Relaxed structures: P63/mmc InSe(0001) on Pm-3m TlBr(110)

10 cells of InSe(0001) on 6 of TlBr(110), with [1-100] along [1-11]; the film is strained by −1.8% and −3.8% in the plane and +1.8% along its normal. The learned potential PET-MAD placed the film on the substrate, for up to three pairs of terminations. DFT then relaxed up to 6 Å on each side of the interface, with the rest of the substrate held and the rest of the film rigid, and the same atoms of each slab alone.

The interface (42 Br, 60 In, 60 Se and 42 Tl atoms), relaxed in r2SCAN+rVV10:
204
Lattice="3.9523 5.5893 0 -15.8091 11.1787 0 0 0 56" pbc="T T F"
Br -1.994 2.802 6.596
Br 1.959 2.802 6.596
Tl -3.969 5.584 6.59
Tl -0.016 5.584 6.59
Tl 3.936 5.584 6.59
Br -9.898 8.392 6.596
Br -5.946 8.392 6.596
Br -1.994 8.392 6.596
Tl -11.873 11.173 6.59
Tl -7.921 11.173 6.59
Tl -3.969 11.173 6.59
Br -9.898 13.981 6.596
Tl -0.005 2.797 9.341
Br -5.939 5.594 9.333
Br -1.987 5.594 9.333
Br 1.966 5.594 9.333
Tl -7.91 8.387 9.341
Tl -3.958 8.387 9.341
Tl -0.005 8.387 9.341
Br -13.843 11.183 9.333
Br -9.891 11.183 9.333
Br -5.939 11.183 9.333
Tl -11.862 13.976 9.341
Tl -7.91 13.976 9.341
Tl 0 0 12.213
Br -1.976 2.795 12.213
Br 1.976 2.795 12.213
Tl -7.904 5.589 12.213
Tl -3.952 5.589 12.213
Tl 0 5.589 12.213
Br -9.881 8.384 12.213
Br -5.928 8.384 12.213
Br -1.976 8.384 12.213
Tl -11.857 11.179 12.213
Tl -7.904 11.179 12.213
Br -9.881 13.973 12.213
Tl -3.952 2.795 15.008
Tl 0 2.795 15.008
Br -5.928 5.589 15.008
Br -1.976 5.589 15.008
Br 1.976 5.589 15.008
Tl -11.857 8.384 15.008
Tl -7.904 8.384 15.008
Tl -3.952 8.384 15.008
Br -13.833 11.179 15.008
Br -9.881 11.179 15.008
Br -5.928 11.179 15.008
Tl -11.857 13.973 15.008
Tl 0 0 17.802
Br -1.976 2.795 17.802
Br 1.976 2.795 17.802
Tl -7.904 5.589 17.802
Tl -3.952 5.589 17.802
Tl 0 5.589 17.802
Br -9.881 8.384 17.802
Br -5.928 8.384 17.802
Br -1.976 8.384 17.802
Tl -11.857 11.179 17.802
Tl -7.904 11.179 17.802
Br -9.881 13.973 17.802
Tl -11.84 8.378 20.634
Tl -0.005 8.375 20.645
Tl 0.009 2.776 20.655
Br -5.929 5.612 20.66
Br -1.94 5.582 20.664
Br 1.98 5.563 20.678
Tl -7.899 8.369 20.667
Tl -3.94 8.403 20.663
Br -13.836 11.199 20.682
Br -9.903 11.168 20.652
Br -5.91 11.163 20.667
Tl -11.857 13.986 20.652
Br -2.016 2.665 23.308
Tl -3.928 5.604 23.304
Tl 0.003 5.566 23.343
Tl -11.853 11.179 23.332
Tl -7.91 11.159 23.31
Br -9.825 14.011 23.286
Br 1.992 2.846 23.406
Tl -7.903 5.597 23.42
Br -9.887 8.364 23.398
Br -5.916 8.367 23.419
Br -1.978 8.449 23.376
Tl -11.847 16.76 23.353
Se -1.416 3.293 26.733
Se 2.11 4.963 26.703
Se -4.611 5.51 26.727
Se -1.025 7.172 26.705
Se -7.771 7.733 26.686
Se -4.2 9.427 26.697
Se -10.947 9.982 26.71
Se -7.385 11.65 26.727
Se -14.097 12.194 26.702
Se -10.55 13.884 26.726
In -0.53 1.209 28.046
In -3.675 3.436 28.036
In -3.276 7.366 28.027
In -10.007 7.92 28.026
In -6.453 9.57 28.026
In -12.801 14.06 28.029
In -0.125 5.132 28.072
In -6.875 5.686 28.052
In -13.195 10.142 28.053
In -9.648 11.825 28.054
In -0.531 1.204 30.824
In -3.695 3.441 30.82
In -0.133 5.119 30.836
In -6.856 5.678 30.828
In -3.298 7.355 30.817
In -10.02 7.915 30.816
In -6.461 9.589 30.816
In -13.18 10.149 30.827
In -9.623 11.825 30.829
In -12.791 14.062 30.816
Se -1.444 3.27 32.151
Se 2.113 4.947 32.151
Se -4.606 5.506 32.151
Se -1.049 7.183 32.151
Se -7.768 7.742 32.151
Se -4.211 9.418 32.151
Se -10.93 9.977 32.151
Se -7.373 11.654 32.151
Se -14.092 12.213 32.151
Se -10.535 13.89 32.151
Se -0.538 1.213 35.319
Se -3.699 3.448 35.319
Se -0.143 5.125 35.319
Se -6.861 5.684 35.319
Se -3.304 7.361 35.319
Se -10.023 7.92 35.319
Se -6.466 9.597 35.319
Se -13.185 10.155 35.319
Se -9.628 11.832 35.319
Se -12.79 14.068 35.319
In -1.449 3.275 36.647
In 2.108 4.952 36.647
In -4.611 5.511 36.647
In -1.054 7.187 36.647
In -7.773 7.746 36.647
In -4.216 9.423 36.647
In -10.935 9.982 36.647
In -7.378 11.659 36.647
In -14.097 12.218 36.647
In -10.54 13.895 36.647
In -1.448 3.274 39.434
In 2.109 4.951 39.434
In -4.61 5.51 39.434
In -1.053 7.187 39.434
In -7.772 7.745 39.434
In -4.215 9.422 39.434
In -10.933 9.981 39.434
In -7.376 11.658 39.434
In -14.095 12.217 39.434
In -10.538 13.894 39.434
Se -0.534 1.211 40.765
Se -3.696 3.446 40.765
Se -0.139 5.123 40.765
Se -6.857 5.682 40.765
Se -3.3 7.359 40.765
Se -10.019 7.918 40.765
Se -6.462 9.595 40.765
Se -13.181 10.154 40.765
Se -9.624 11.831 40.765
Se -12.786 14.066 40.765
Se -1.445 3.278 43.926
Se 2.112 4.954 43.926
Se -4.607 5.513 43.926
Se -1.05 7.19 43.926
Se -7.769 7.749 43.926
Se -4.212 9.426 43.926
Se -10.931 9.985 43.926
Se -7.373 11.662 43.926
Se -14.092 12.22 43.926
Se -10.535 13.897 43.926
In -0.532 1.215 45.255
In -3.694 3.45 45.255
In -0.137 5.127 45.255
In -6.856 5.686 45.255
In -3.299 7.363 45.255
In -10.018 7.922 45.255
In -6.461 9.599 45.255
In -13.18 10.158 45.255
In -9.623 11.835 45.255
In -12.785 14.07 45.255
In -0.531 1.201 48.035
In -3.693 3.437 48.035
In -0.136 5.114 48.035
In -6.854 5.673 48.035
In -3.297 7.349 48.035
In -10.016 7.908 48.035
In -6.459 9.585 48.035
In -13.178 10.144 48.035
In -9.621 11.821 48.035
In -12.783 14.056 48.035
Se -1.443 3.269 49.362
Se 2.114 4.946 49.362
Se -4.605 5.505 49.362
Se -1.048 7.181 49.362
Se -7.767 7.74 49.362
Se -4.21 9.417 49.362
Se -10.929 9.976 49.362
Se -7.371 11.653 49.362
Se -14.09 12.212 49.362
Se -10.533 13.889 49.362

The strained slab of P63/mmc InSe(0001) alone (60 In and 60 Se atoms), relaxed in r2SCAN+rVV10:
120
Lattice="3.9523 5.5893 0 -15.8091 11.1787 0 0 0 35.84" pbc="T T F"
Se -1.443 3.27 6.597
Se 2.115 4.948 6.596
Se -4.604 5.505 6.595
Se -1.048 7.184 6.596
Se -7.766 7.742 6.597
Se -4.207 9.418 6.596
Se -10.928 9.976 6.596
Se -7.371 11.652 6.595
Se -14.09 12.213 6.595
Se -10.534 13.89 6.595
In -0.531 1.206 7.925
In -3.693 3.441 7.926
In -0.136 5.119 7.925
In -6.854 5.677 7.925
In -3.298 7.354 7.926
In -10.017 7.911 7.925
In -6.458 9.589 7.925
In -13.179 10.148 7.924
In -9.621 11.825 7.925
In -12.783 14.061 7.925
In -0.532 1.206 10.707
In -3.694 3.442 10.707
In -0.137 5.118 10.707
In -6.855 5.677 10.707
In -3.298 7.354 10.707
In -10.018 7.913 10.707
In -6.46 9.59 10.707
In -13.179 10.149 10.707
In -9.622 11.826 10.707
In -12.784 14.062 10.707
Se -1.443 3.271 12.034
Se 2.114 4.947 12.034
Se -4.605 5.506 12.034
Se -1.048 7.183 12.034
Se -7.767 7.742 12.034
Se -4.21 9.419 12.034
Se -10.929 9.978 12.034
Se -7.372 11.655 12.034
Se -14.09 12.213 12.034
Se -10.533 13.89 12.034
Se -0.537 1.213 15.202
Se -3.698 3.449 15.202
Se -0.141 5.125 15.202
Se -6.86 5.684 15.202
Se -3.303 7.361 15.202
Se -10.022 7.92 15.202
Se -6.465 9.597 15.202
Se -13.184 10.156 15.202
Se -9.627 11.833 15.202
Se -12.789 14.068 15.202
In -1.448 3.275 16.53
In 2.109 4.952 16.53
In -4.61 5.511 16.53
In -1.053 7.188 16.53
In -7.772 7.747 16.53
In -4.215 9.423 16.53
In -10.934 9.982 16.53
In -7.377 11.659 16.53
In -14.095 12.218 16.53
In -10.538 13.895 16.53
In -1.447 3.274 19.317
In 2.11 4.951 19.317
In -4.609 5.51 19.317
In -1.052 7.187 19.317
In -7.771 7.746 19.317
In -4.213 9.423 19.317
In -10.932 9.982 19.317
In -7.375 11.658 19.317
In -14.094 12.217 19.317
In -10.537 13.894 19.317
Se -0.533 1.211 20.648
Se -3.694 3.447 20.648
Se -0.137 5.124 20.648
Se -6.856 5.683 20.648
Se -3.299 7.359 20.648
Se -10.018 7.918 20.648
Se -6.461 9.595 20.648
Se -13.18 10.154 20.648
Se -9.623 11.831 20.648
Se -12.785 14.067 20.648
Se -1.444 3.278 23.809
Se 2.113 4.955 23.809
Se -4.606 5.514 23.809
Se -1.049 7.19 23.809
Se -7.768 7.749 23.809
Se -4.211 9.426 23.809
Se -10.929 9.985 23.809
Se -7.372 11.662 23.809
Se -14.091 12.221 23.809
Se -10.534 13.898 23.809
In -0.531 1.215 25.137
In -3.693 3.451 25.137
In -0.136 5.128 25.137
In -6.855 5.686 25.137
In -3.298 7.363 25.137
In -10.017 7.922 25.137
In -6.46 9.599 25.137
In -13.179 10.158 25.137
In -9.622 11.835 25.137
In -12.784 14.071 25.137
In -0.53 1.201 27.918
In -3.692 3.437 27.918
In -0.135 5.114 27.918
In -6.853 5.673 27.918
In -3.296 7.35 27.918
In -10.015 7.909 27.918
In -6.458 9.585 27.918
In -13.177 10.144 27.918
In -9.62 11.821 27.918
In -12.782 14.057 27.918
Se -1.442 3.269 29.245
Se 2.115 4.946 29.245
Se -4.604 5.505 29.245
Se -1.047 7.182 29.245
Se -7.766 7.741 29.245
Se -4.209 9.417 29.245
Se -10.928 9.976 29.245
Se -7.37 11.653 29.245
Se -14.089 12.212 29.245
Se -10.532 13.889 29.245
